Relaxed structures from a DFT study of the aqueous cleavage of the Si-N bond of Si(NH2)2-NH in the ring Si(NH2)2NH(SiH2NH)2 (a cluster model of silicon nitride) by F⁻; 3 further explicit waters

They can include metastable forms and fragments. Learned potentials proposed many of the starting structures.

The reactants' complex (1 F, 17 H, 5 N, 3 O and 3 Si atoms, charge -1, singlet), relaxed in B3LYP-D4 in a continuum of water:
29
pbc="F F F"
N -0.589 0.524 2.293
Si 0.098 -0.587 1.148
N -1.084 -1.851 1.075
N 1.642 -1.278 1.509
Si 3.242 -0.796 1.089
N 3.102 0.173 -0.328
Si 1.707 0.434 -1.315
N 0.313 0.27 -0.322
F -2.167 1.267 -1.49
O -2.774 -1.297 -1.222
O -0.95 1.673 -3.736
O -2.872 1.749 1.018
H -0.056 1.379 2.454
H -0.868 0.143 3.199
H -0.76 -2.794 0.859
H -2.646 1.607 0.064
H 1.597 -2.081 2.139
H 4.062 -2.026 0.899
H 3.935 -0.003 2.144
H 3.943 0.68 -0.61
H 1.786 1.797 -1.902
H 1.669 -0.517 -2.463
H -0.548 0.676 -0.717
H -2.208 -1.52 -0.445
H -2.585 -0.338 -1.374
H -1.441 1.523 -2.88
H -1.641 1.772 -4.406
H -1.782 -1.896 1.817
H -2.125 1.317 1.499

The products' complex (1 F, 17 H, 5 N, 3 O and 3 Si atoms, charge -1, singlet), relaxed in B3LYP-D4 in a continuum of water:
29
pbc="F F F"
N -0.364 -1.484 0.824
Si 0.052 -0.882 -1.175
N -0.249 -2.552 -1.576
N 1.648 -0.359 -0.639
Si 2.505 -0.269 0.839
N 1.703 0.759 1.979
Si 0.769 2.18 1.63
N -0.892 1.959 1.253
F 0.461 -0.532 -2.829
O -3.404 -0.613 0.001
O -1.184 0.158 -1.051
O -1.114 2.36 -2.393
H 0.175 -2.268 1.203
H -0.903 2.137 -3.31
H -1.098 1.346 0.447
H 0.077 -2.895 -2.476
H 2.212 -0.056 -1.433
H 2.667 -1.574 1.54
H 3.866 0.218 0.482
H 1.733 0.463 2.956
H 0.834 3.064 2.821
H 1.407 2.824 0.456
H -1.541 1.774 2.017
H -0.229 -3.294 -0.883
H -2.531 -0.319 -0.443
H -3.86 -1.143 -0.667
H -1.122 1.465 -1.898
H -0.27 -0.706 1.481
H -1.349 -1.759 0.845

An intermediate (1 F, 17 H, 5 N, 3 O and 3 Si atoms, charge -1, singlet), relaxed in B3LYP-D4 in a continuum of water:
29
pbc="F F F"
N 2.182 -0.22 -0.794
Si 0.714 -0.562 0.129
N 0.316 -2.166 0.77
N -0.344 -0.796 -1.361
Si -0.74 0.27 -2.63
N -1.089 1.762 -1.81
Si -1.48 1.606 -0.117
N -0.195 0.827 0.702
F 1.757 -0.363 1.644
O -1.789 -1.755 2.511
O 1.854 2.488 -1.531
O 0.376 -0.579 3.967
H 3.07 -0.306 -0.303
H 2.249 -0.671 -1.704
H 0.042 -2.881 0.098
H 0.998 -2.567 1.411
H -0.715 -1.736 -1.488
H 0.322 0.537 -3.646
H -1.898 -0.283 -3.393
H -1.424 2.576 -2.327
H -2.775 0.884 0.049
H -1.67 2.97 0.446
H 0.185 1.309 1.513
H -2.296 -1.01 2.155
H -1.066 -1.915 1.826
H 2.051 1.551 -1.248
H 0.882 2.466 -1.642
H 0.931 -0.47 3.163
H -0.45 -0.967 3.609

An intermediate (1 F, 17 H, 5 N, 3 O and 3 Si atoms, charge -1, singlet), relaxed in B3LYP-D4 in a continuum of water:
29
pbc="F F F"
N 0.59 0.15 2.305
Si 1.219 -0.643 0.87
N 0.562 -2.141 0.302
N -0.252 0.297 -0.202
Si 0.013 0.532 -1.947
N 1.311 1.642 -2.082
Si 2.667 1.569 -1.008
N 2.475 0.141 -0.079
F 2.403 -1.495 1.804
O -1.992 -1.081 2.725
O -2.673 -1.008 0.157
O -3.98 0.798 -1.166
H 1.196 0.106 3.123
H 0.214 1.093 2.23
H 0.86 -2.999 0.756
H -0.391 -2.221 -0.039
H -0.427 1.219 0.212
H 0.268 -0.81 -2.511
H -1.191 1.115 -2.584
H 1.162 2.486 -2.637
H 2.707 2.833 -0.217
H 3.969 1.475 -1.721
H 3.377 -0.294 0.121
H -1.082 -0.699 2.671
H -2.714 -1.881 -0.259
H -1.155 -0.242 -0.043
H -2.288 -1.097 1.764
H -3.463 0.067 -0.672
H -3.385 1.086 -1.874

An intermediate (1 F, 17 H, 5 N, 3 O and 3 Si atoms, charge -1, singlet), relaxed in B3LYP-D4 in a continuum of water:
29
pbc="F F F"
N 2.153 0.611 0.95
Si 0.983 -0.694 0.827
N -0.484 -0.685 1.741
N 1.258 -2.004 -0.315
Si 1.313 -2.239 -2.012
N -0.067 -1.43 -2.677
Si -1.074 -0.429 -1.72
N 0.012 0.412 -0.587
F 1.783 -1.576 2.087
O -3.636 1.023 1.078
O -1.466 2.38 0.669
O 0.674 2.745 2.205
H 3.01 0.374 1.448
H 0.714 0.911 -1.147
H -0.524 1.185 -0.085
H -0.466 -0.994 2.708
H 1.616 -2.821 0.182
H 2.535 -1.701 -2.678
H 1.305 -3.704 -2.272
H -0.153 -1.361 -3.691
H -1.77 0.544 -2.593
H -2.068 -1.139 -0.887
H -1.254 -0.048 1.57
H -0.155 2.666 1.641
H -3.483 0.163 0.661
H -1.612 3.092 0.029
H -2.785 1.561 0.893
H 2.397 1.142 0.117
H 1.244 2.015 1.859

A reactant or product on its own (11 H, 5 N and 3 Si atoms, singlet), relaxed in B3LYP-D4 in a continuum of water:
19
pbc="F F F"
N -1.972 -1.27 1.023
Si -0.538 -1.023 0.11
N -0.107 -2.603 -0.409
N 0.904 -0.41 0.858
Si 1.445 1.198 1.162
N 0.915 2.14 -0.181
Si 0.084 1.504 -1.559
N -0.93 0.209 -1.038
H -2.522 -0.47 1.327
H -2.019 -2.021 1.708
H -0.824 -3.228 -0.771
H 0.777 -2.756 -0.89
H 1.495 -1.135 1.268
H 0.911 1.803 2.416
H 2.924 1.151 1.323
H 0.984 3.156 -0.107
H -0.739 2.572 -2.177
H 1.061 1.038 -2.584
H -1.848 0.144 -1.478

A reactant or product on its own (1 F, 12 H, 5 N and 3 Si atoms, singlet), relaxed in B3LYP-D4 in a continuum of water:
21
pbc="F F F"
N -2.164 0.314 -1.035
Si -0.946 1.411 -1.559
N 0.685 0.836 -1.696
Si 1.911 0.832 -0.483
N 1.269 0.395 1.065
Si 0.37 -0.993 1.512
N -1.21 -0.544 1.954
N 0.311 -2.222 0.344
F 1.165 -1.674 2.769
H -2.075 -0.082 -0.094
H -2.502 -0.394 -1.686
H -0.897 2.511 -0.566
H -1.373 1.894 -2.895
H 0.914 0.328 -2.552
H 2.523 2.168 -0.264
H 2.962 -0.097 -0.969
H 1.46 1.07 1.809
H -1.85 -1.223 2.363
H -1.391 0.39 2.315
H 1.128 -2.792 0.138
H -0.29 -2.126 -0.471
